Relaxed structures: P2/c GdTaO4(010) on P-3m1 CaMg2N2(0001)

3 cells of GdTaO4(010) on 8 of CaMg2N2(0001), with [101] along [11-20]; the film is strained by +5.0% and +0.4% in the plane and −2.1% along its normal. The learned potential PET-MAD placed the film on the substrate, for up to three pairs of terminations. DFT then relaxed up to 6 Å on each side of the interface, with the rest of the substrate held and the rest of the film rigid, and the same atoms of each slab alone.

The interface (24 Ca, 24 Gd, 48 Mg, 48 N, 96 O and 24 Ta atoms), relaxed in r2SCAN+rVV10:
264
Lattice="-7.0463 0 0 3.5231 -12.2045 0 0 0 53.76" pbc="T T F"
Mg -1.761 -11.186 7.393
Mg 1.762 -11.186 7.393
Mg -3.523 -8.135 7.393
Mg 0 -8.135 7.393
Mg -5.285 -5.083 7.393
Mg -1.761 -5.083 7.393
Mg -3.523 -2.032 7.393
Mg 0 -2.032 7.393
N -3.522 -10.169 7.984
N 0.001 -10.169 7.984
N -1.761 -7.118 7.984
N 1.762 -7.118 7.984
N -3.522 -4.067 7.984
N 0.001 -4.067 7.984
N -5.284 -1.016 7.984
N -1.761 -1.016 7.984
Ca -3.517 -12.2 9.586
Ca 0.007 -12.2 9.586
Ca -1.755 -9.149 9.586
Ca 1.768 -9.149 9.586
Ca -3.516 -6.098 9.586
Ca 0.007 -6.098 9.586
Ca -5.278 -3.047 9.586
Ca -1.755 -3.047 9.586
N -1.761 -11.188 11.212
N 1.763 -11.188 11.212
N -3.522 -8.137 11.212
N 0.001 -8.137 11.212
N -5.284 -5.086 11.212
N -1.761 -5.086 11.212
N -3.522 -2.034 11.212
N 0.001 -2.034 11.212
Mg -3.522 -10.171 11.757
Mg 0.001 -10.171 11.757
Mg -1.761 -7.119 11.757
Mg 1.762 -7.119 11.757
Mg -3.522 -4.068 11.757
Mg 0.001 -4.068 11.757
Mg -5.284 -1.017 11.757
Mg -1.761 -1.017 11.757
Mg -1.762 -11.188 13.446
Mg 1.762 -11.188 13.446
Mg -3.523 -8.136 13.446
Mg 0 -8.136 13.446
Mg -5.285 -5.085 13.446
Mg -1.762 -5.085 13.446
Mg -3.523 -2.034 13.446
Mg 0 -2.034 13.446
N -3.523 -10.171 14.005
N 0 -10.171 14.005
N -1.762 -7.119 14.005
N 1.762 -7.119 14.005
N -3.523 -4.068 14.005
N 0 -4.068 14.005
N -5.285 -1.017 14.005
N -1.762 -1.017 14.005
Ca -1.762 -9.153 15.621
Ca 1.762 -9.153 15.621
Ca -3.523 -6.102 15.621
Ca 0 -6.102 15.621
Ca -5.285 -3.051 15.621
Ca -1.762 -3.051 15.621
Ca -3.523 0 15.621
Ca 0 0 15.621
N -1.762 -11.188 17.238
N 1.762 -11.188 17.238
N -3.523 -8.136 17.238
N 0 -8.136 17.238
N -5.285 -5.085 17.238
N -1.762 -5.085 17.238
N -3.523 -2.034 17.238
N 0 -2.034 17.238
Mg -3.523 -10.171 17.796
Mg 0 -10.171 17.796
Mg -1.762 -7.119 17.796
Mg 1.762 -7.119 17.796
Mg -3.523 -4.068 17.796
Mg 0 -4.068 17.796
Mg -5.285 -1.017 17.796
Mg -1.762 -1.017 17.796
Mg -1.76 -11.171 19.486
Mg 1.762 -11.16 19.47
Mg -3.531 -8.125 19.501
Mg 0.01 -8.132 19.507
Mg -5.285 -5.097 19.5
Mg -1.775 -5.092 19.496
Mg 0.001 -2.053 19.487
Mg -3.512 -2.049 19.495
N -0.011 -10.178 20.049
N 1.762 -7.117 20.045
N -3.524 -4.071 20.048
N -0.006 -4.074 20.048
N -1.752 -0.998 20.036
N -3.512 -10.173 20.053
N -1.764 -7.125 20.073
N -5.284 -1.004 20.06
Ca -3.445 -0.024 21.583
Ca -0.071 -0.026 21.576
Ca 1.769 -9.169 21.682
Ca -1.759 -9.03 21.681
Ca -3.561 -6.086 21.744
Ca -0.041 -6.079 21.689
Ca -5.243 -3.064 21.657
Ca -1.741 -3.101 21.709
N 1.837 -11.203 23.078
N -3.519 -1.989 23.105
N -0.08 -8.203 23.167
N -5.231 -5.087 23.237
N -0.005 -1.995 23.248
N -3.613 -8.148 23.295
N -1.697 -5.029 23.341
Mg 1.577 -7.119 23.83
Mg -1.777 -0.968 23.753
Mg 0.145 -4.043 23.946
Mg -5.255 -1.108 23.886
Mg -3.572 -10.173 24.037
Mg 0.228 -10.184 23.994
Mg -1.836 -7.107 23.995
Mg -3.477 -3.993 23.959
N -1.618 -11.26 24.257
O 0.833 -3.351 25.946
O -3.355 -3.232 25.936
O 0.746 -10.774 26.002
O -3.586 -10.418 26.035
O -2.394 -7.061 25.989
O 0.485 -6.956 26.019
Gd -1.462 -11.102 26.455
Gd -4.481 -7.082 26.922
Gd -1.252 -3.021 26.861
Ta -4.793 -3.077 27.113
Ta 2.14 -11.011 27.183
Ta -0.961 -7.02 27.179
O -4.84 -1.11 27.597
O -1.268 -0.805 27.588
O -1.079 -8.908 27.81
O -1.15 -5.111 27.832
O 2.264 -9.096 27.942
O -4.692 -4.942 27.861
O -3.124 -11.276 28.512
O 0.601 -2.836 28.533
O -2.833 -6.87 28.609
O -3.047 -3.121 28.558
O 0.752 -10.94 28.708
O 0.532 -7.138 28.682
Ta -6.466 -0.907 29.134
Ta 0.572 -9.045 29.285
Ta -2.943 -5.003 29.258
Gd -2.953 -9.083 29.614
Gd 0.581 -4.984 29.628
Gd -2.947 -0.926 29.564
O -0.811 -1.333 30.322
O -5.097 -0.522 30.332
O -1.568 -4.556 30.443
O -0.831 -9.505 30.453
O 1.942 -8.643 30.506
O -4.306 -5.393 30.465
O 0.968 -11.551 31.319
O -3.344 -10.637 31.321
O -2.555 -7.483 31.319
O 0.179 -6.569 31.321
O 0.968 -3.415 31.319
O -3.344 -2.501 31.321
Gd -1.188 -11.097 32.14
Gd -4.711 -7.029 32.14
Gd -1.188 -2.961 32.14
Ta 2.336 -11.096 32.537
Ta -1.187 -7.028 32.537
Ta -4.71 -2.96 32.537
O 2.278 -9.207 33.243
O -1.128 -8.919 33.238
O -1.245 -5.139 33.243
O -4.651 -4.851 33.238
O -4.768 -1.071 33.243
O -1.128 -0.783 33.238
O -3.008 -11.242 33.871
O 0.635 -10.951 33.871
O 0.515 -7.173 33.871
O -2.889 -6.883 33.871
O -3.008 -3.105 33.871
O 0.634 -2.815 33.871
Ta 0.573 -9.063 34.576
Ta -2.95 -4.995 34.576
Ta -6.473 -0.927 34.576
Gd -2.952 -9.062 34.972
Gd 0.571 -4.994 34.972
Gd -2.953 -0.926 34.972
O -0.795 -9.518 35.791
O 1.939 -8.604 35.793
O -4.318 -5.45 35.791
O -1.584 -4.536 35.793
O -0.795 -1.382 35.791
O -5.107 -0.468 35.793
O 0.968 -11.551 36.664
O -3.344 -10.637 36.666
O -2.555 -7.483 36.664
O 0.179 -6.569 36.666
O 0.968 -3.415 36.664
O -3.344 -2.501 36.666
Gd -1.188 -11.097 37.485
Gd -4.711 -7.029 37.485
Gd -1.188 -2.961 37.485
Ta 2.336 -11.096 37.882
Ta -1.187 -7.028 37.882
Ta -4.71 -2.96 37.882
O 2.278 -9.207 38.589
O -1.128 -8.919 38.583
O -1.245 -5.139 38.589
O -4.651 -4.851 38.583
O -4.768 -1.071 38.589
O -1.128 -0.783 38.583
O -3.008 -11.242 39.217
O 0.635 -10.951 39.216
O 0.515 -7.173 39.217
O -2.889 -6.883 39.216
O -3.008 -3.105 39.217
O 0.634 -2.815 39.216
Ta 0.573 -9.063 39.921
Ta -2.95 -4.995 39.921
Ta -6.473 -0.927 39.921
Gd -2.952 -9.062 40.317
Gd 0.571 -4.994 40.317
Gd -2.953 -0.926 40.317
O -0.795 -9.518 41.137
O 1.939 -8.604 41.139
O -4.318 -5.45 41.137
O -1.584 -4.536 41.139
O -0.795 -1.382 41.137
O -5.107 -0.468 41.139
O 0.935 -11.507 41.997
O -3.317 -10.685 41.996
O -2.588 -7.439 41.997
O 0.206 -6.617 41.996
O 0.935 -3.371 41.997
O -3.317 -2.549 41.996
Gd -1.19 -11.097 42.816
Gd -4.713 -7.029 42.816
Gd -1.19 -2.96 42.816
Ta 2.334 -11.097 43.178
Ta -1.189 -7.029 43.178
Ta -4.713 -2.96 43.178
O 2.282 -9.22 43.817
O -1.142 -8.909 43.817
O -1.241 -5.152 43.817
O -4.665 -4.841 43.817
O -4.765 -1.084 43.817
O -1.142 -0.773 43.817
O -2.972 -11.223 44.639
O 0.581 -10.973 44.643
O 0.551 -7.155 44.639
O -2.942 -6.905 44.643
O -2.972 -3.086 44.639
O 0.581 -2.837 44.643
Ta 0.563 -9.065 45.341
Ta -2.96 -4.997 45.341
Ta -6.483 -0.929 45.341
Gd -2.96 -9.063 45.456
Gd 0.563 -4.995 45.456
Gd -2.96 -0.926 45.456
O -0.925 -9.12 46.424
O 2.051 -9.006 46.423
O -4.448 -5.052 46.424
O -1.472 -4.937 46.423
O -0.925 -0.984 46.424
O -4.995 -0.869 46.423

The strained slab of P2/c GdTaO4(010) alone (24 Gd, 96 O and 24 Ta atoms), relaxed in r2SCAN+rVV10:
144
Lattice="-7.0463 0 0 3.5231 -12.2045 0 0 0 33.6" pbc="T T F"
O 0.875 -11.144 6.555
O -3.241 -11.011 6.556
O -2.648 -7.076 6.555
O 0.282 -6.943 6.556
O -6.172 -3.008 6.555
O -3.241 -2.874 6.556
Gd -1.183 -11.078 7.497
Gd -4.706 -7.009 7.497
Gd -1.183 -2.941 7.497
Ta 2.34 -11.078 7.66
Ta -1.183 -7.01 7.66
Ta -4.706 -2.941 7.66
O -1.157 -8.922 8.35
O -4.68 -4.854 8.35
O -1.157 -0.786 8.35
O 2.314 -9.165 8.35
O -1.209 -5.097 8.35
O -4.732 -1.028 8.35
O -3.004 -11.23 9.177
O 0.638 -10.926 9.176
O 0.519 -7.161 9.177
O -2.885 -6.858 9.176
O -3.004 -3.093 9.177
O 0.638 -2.789 9.176
Ta 0.579 -9.043 9.809
Ta -2.944 -4.975 9.809
Ta -6.467 -0.907 9.809
Gd -2.944 -9.043 10.179
Gd 0.579 -4.975 10.179
Gd -2.944 -0.907 10.179
O -0.804 -9.449 11
O 1.962 -8.638 11.001
O -4.327 -5.38 11
O -1.561 -4.57 11.001
O -0.804 -1.312 11
O -5.084 -0.502 11.001
O 0.975 -11.533 11.89
O -3.338 -10.619 11.892
O -2.549 -7.465 11.89
O 0.185 -6.551 11.892
O 0.974 -3.396 11.89
O -3.338 -2.482 11.892
Gd -1.181 -11.079 12.711
Gd -4.705 -7.01 12.711
Gd -1.181 -2.942 12.711
Ta 2.342 -11.078 13.108
Ta -1.181 -7.01 13.108
Ta -4.704 -2.942 13.108
O 2.285 -9.189 13.814
O -1.122 -8.901 13.809
O -1.238 -5.12 13.814
O -4.645 -4.833 13.809
O -4.762 -1.052 13.814
O -1.122 -0.764 13.809
O -3.002 -11.223 14.443
O 0.641 -10.933 14.442
O 0.521 -7.155 14.443
O -2.882 -6.865 14.442
O -3.002 -3.087 14.443
O 0.641 -2.797 14.442
Ta 0.579 -9.045 15.147
Ta -2.944 -4.977 15.147
Ta -6.467 -0.909 15.147
Gd -2.946 -9.044 15.543
Gd 0.577 -4.976 15.543
Gd -2.946 -0.907 15.543
O -0.789 -9.5 16.363
O 1.946 -8.586 16.365
O -4.312 -5.432 16.363
O -1.578 -4.518 16.365
O -0.789 -1.364 16.363
O -5.101 -0.45 16.365
O 0.975 -11.533 17.235
O -3.338 -10.619 17.237
O -2.549 -7.465 17.235
O 0.185 -6.551 17.237
O 0.974 -3.396 17.235
O -3.338 -2.482 17.237
Gd -1.181 -11.079 18.056
Gd -4.705 -7.01 18.056
Gd -1.181 -2.942 18.056
Ta 2.342 -11.078 18.453
Ta -1.181 -7.01 18.453
Ta -4.704 -2.942 18.453
O 2.285 -9.189 19.16
O -1.122 -8.901 19.154
O -1.238 -5.12 19.16
O -4.645 -4.833 19.154
O -4.762 -1.052 19.16
O -1.122 -0.764 19.154
O -3.002 -11.223 19.788
O 0.641 -10.933 19.787
O 0.521 -7.155 19.788
O -2.882 -6.865 19.787
O -3.002 -3.087 19.788
O 0.641 -2.797 19.787
Ta 0.579 -9.045 20.492
Ta -2.944 -4.977 20.492
Ta -6.467 -0.909 20.492
Gd -2.946 -9.044 20.888
Gd 0.577 -4.976 20.888
Gd -2.946 -0.907 20.888
O -0.789 -9.5 21.708
O 1.946 -8.586 21.71
O -4.312 -5.432 21.708
O -1.578 -4.518 21.71
O -0.789 -1.364 21.708
O -5.101 -0.45 21.71
O 0.941 -11.489 22.568
O -3.311 -10.667 22.567
O -2.582 -7.421 22.568
O 0.212 -6.598 22.567
O 0.941 -3.352 22.568
O -3.311 -2.53 22.567
Gd -1.184 -11.078 23.388
Gd -4.707 -7.01 23.388
Gd -1.184 -2.942 23.388
Ta 2.34 -11.078 23.749
Ta -1.183 -7.01 23.749
Ta -4.706 -2.942 23.749
O 2.288 -9.202 24.388
O -1.136 -8.891 24.388
O -1.235 -5.134 24.388
O -4.659 -4.822 24.388
O -4.758 -1.065 24.388
O -1.136 -0.754 24.388
O -2.966 -11.204 25.21
O 0.587 -10.954 25.214
O 0.557 -7.136 25.21
O -2.936 -6.886 25.214
O -2.966 -3.068 25.21
O 0.587 -2.818 25.214
Ta 0.569 -9.047 25.912
Ta -2.954 -4.979 25.912
Ta -6.477 -0.911 25.912
Gd -2.954 -9.044 26.027
Gd 0.57 -4.976 26.027
Gd -2.954 -0.908 26.027
O -0.919 -9.102 26.995
O 2.057 -8.987 26.994
O -4.442 -5.034 26.995
O -1.466 -4.919 26.994
O -0.918 -0.965 26.995
O -4.989 -0.851 26.994
